Relaxed surfaces of DyMg2S3 (P-3m1)

Miller indices refer to the conventional cell with roughly a = 3.7 Å, c = 9.3 Å. A slab's termination, or an adsorbate's site, needn't be the most stable one. Unless it was free, the lattice is the bulk crystal's, which may come from another functional.

A (10-12) slab (5 Dy, 10 Mg and 15 S atoms), relaxed in r2SCAN+rVV10:
30
Lattice="3.7036 0 0 0 11.3702 0 0 0 26.1273" pbc="T T F"
S 1.852 5.713 7.528
S 1.852 2.057 7.725
S 1.852 9.796 7.739
Mg 0 0.245 7.937
Mg 0 3.93 7.861
Dy 0 7.713 7.903
Mg 1.852 2.093 10.332
Dy 1.852 5.965 10.342
S 0 0.252 10.446
S 0 3.906 10.351
Mg 1.852 9.785 10.393
S 0 7.989 10.526
Mg 0 0.272 13.028
S 1.852 2.096 12.983
Dy 0 4.132 13.064
S 1.852 6.168 13.144
Mg 0 7.992 13.099
S 1.852 9.817 13.064
S 0 0.274 15.602
S 0 8.012 15.681
Mg 1.852 9.849 15.735
Dy 1.852 2.298 15.785
S 0 4.357 15.777
Mg 1.852 6.171 15.796
Dy 0 0.551 18.224
Mg 0 8.018 18.191
Mg 0 4.334 18.266
S 1.852 6.207 18.402
S 1.852 9.838 18.388
S 1.852 2.551 18.599

A (10-13) slab (5 Dy, 10 Mg and 15 S atoms), relaxed in r2SCAN+rVV10 with the first 11 atoms held:
30
Lattice="3.7036 0 0 1.8518 13.4431 0 0 0 26.237" pbc="T T F"
Dy 3.704 6.556 11.351
S 1.852 8.534 11.847
Mg 3.704 10.323 12.15
S 1.852 12.129 12.471
Mg 1.852 0.493 12.792
S 3.704 2.282 13.094
Dy 1.852 4.26 13.591
S 3.704 6.238 14.087
Mg 1.852 8.027 14.39
S 3.704 9.834 14.711
Mg 1.852 11.641 15.032
Mg 1.852 1.455 7.713
S 3.704 3.346 7.979
Mg 1.852 5.069 8.459
S 3.704 6.933 8.549
Dy 1.852 8.81 9.236
S 3.704 10.809 9.526
Mg 1.852 12.602 9.788
S 1.852 0.962 10.283
Mg 3.704 2.785 10.476
S 1.852 4.578 10.899
S 3.704 13.439 15.364
Dy 3.704 2.054 15.916
S 1.852 4.004 16.365
Mg 3.704 5.747 16.518
S 1.852 7.508 16.994
Mg 3.704 9.256 17.144
S 1.852 10.967 17.679
Dy 3.704 12.985 17.977
S 3.704 1.254 18.505

A (10-11) slab (5 Dy, 10 Mg and 15 S atoms), relaxed in r2SCAN+rVV10 with the first 12 atoms held:
30
Lattice="3.7036 0 0 1.8518 9.9206 0 0 0 29.9778" pbc="T T F"
Mg 1.852 4.125 12.143
S 3.704 2.368 12.673
Mg 1.852 0.611 13.202
S 1.852 8.799 13.74
Dy 3.704 6.81 14.19
S 1.852 4.82 14.641
Mg 3.704 3.088 15.179
S 1.852 1.331 15.708
Mg 1.852 9.494 16.237
S 3.704 7.762 16.775
Dy 1.852 5.773 17.226
S 3.704 3.783 17.676
S 3.704 0.749 7.549
Dy 3.704 8.986 8.174
S 1.852 6.922 8.522
Mg 3.704 5.226 9.23
S 1.852 3.513 9.646
Mg 3.704 1.754 9.839
S 3.704 9.824 10.687
Dy 1.852 7.84 11.205
S 3.704 5.899 11.649
Mg 1.852 2.039 18.276
S 3.704 0.257 18.697
Mg 3.704 8.435 19.331
S 1.852 6.644 19.699
Dy 3.704 4.68 20.474
S 1.852 2.665 20.802
Mg 3.704 0.827 21.15
S 3.704 9.1 21.781
Mg 1.852 7.156 22.216
